Relaxed surfaces of SrPbO3 (Pnma)

Miller indices refer to the conventional cell with roughly a = 6.0 Å, b = 8.3 Å, c = 5.9 Å. A slab's termination, or an adsorbate's site, needn't be the most stable one. Unless it was free, the lattice is the bulk crystal's, which may come from another functional.

A (001) slab (36 O, 12 Pb and 12 Sr atoms), relaxed in r2SCAN with the first 26 atoms held:
60
Lattice="6.0131 0 0 0 8.3559 0 0 0 32.4572" pbc="T T F"
O 0.217 6.267 12.392
O 1.777 0.427 13.006
O 1.777 3.751 13.006
O 4.784 0.427 13.576
O 4.784 3.751 13.576
O 3.224 6.267 14.19
Sr 0.296 2.089 14.686
Pb 3.007 0 14.76
Pb 3.007 4.178 14.76
Sr 5.717 6.267 14.834
O 2.79 2.089 15.33
O 1.229 4.605 15.944
O 1.229 7.929 15.944
O 4.236 4.605 16.514
O 4.236 7.929 16.514
O 5.796 2.089 17.128
Sr 2.711 6.267 17.624
Pb 0 0 17.697
Pb 0 4.178 17.697
Sr 3.302 2.089 17.771
O 0.217 6.267 18.267
O 1.777 0.427 18.881
O 1.777 3.751 18.881
O 4.784 0.427 19.451
O 4.784 3.751 19.451
O 3.224 6.267 20.065
O 4.972 0.086 7.96
O 4.972 4.092 7.96
O 2.673 6.267 8.24
Sr 0.128 6.267 8.505
Sr 0.149 2.089 8.806
Pb 3.187 4.248 8.941
Pb 3.187 8.286 8.941
O 2.669 2.089 9.132
O 1.276 4.527 9.997
O 1.276 8.007 9.997
O 4.127 4.513 10.84
O 4.127 8.021 10.84
O 5.775 2.089 11.222
Sr 3.271 2.089 11.85
Pb 0.003 4.182 11.807
Sr 2.686 6.267 11.803
Pb 0.003 8.352 11.807
Sr 0.265 2.089 20.607
Pb 3.009 4.182 20.651
Sr 5.692 6.267 20.655
Pb 3.009 8.352 20.651
O 2.769 2.089 21.235
O 1.12 4.513 21.617
O 1.12 8.021 21.617
O 4.282 4.527 22.46
O 4.282 8.007 22.46
O 5.676 2.089 23.325
Pb 0.18 4.248 23.517
Pb 0.18 8.286 23.517
Sr 3.155 2.089 23.651
Sr 3.134 6.267 23.952
O 5.679 6.267 24.217
O 1.966 0.086 24.497
O 1.966 4.092 24.497
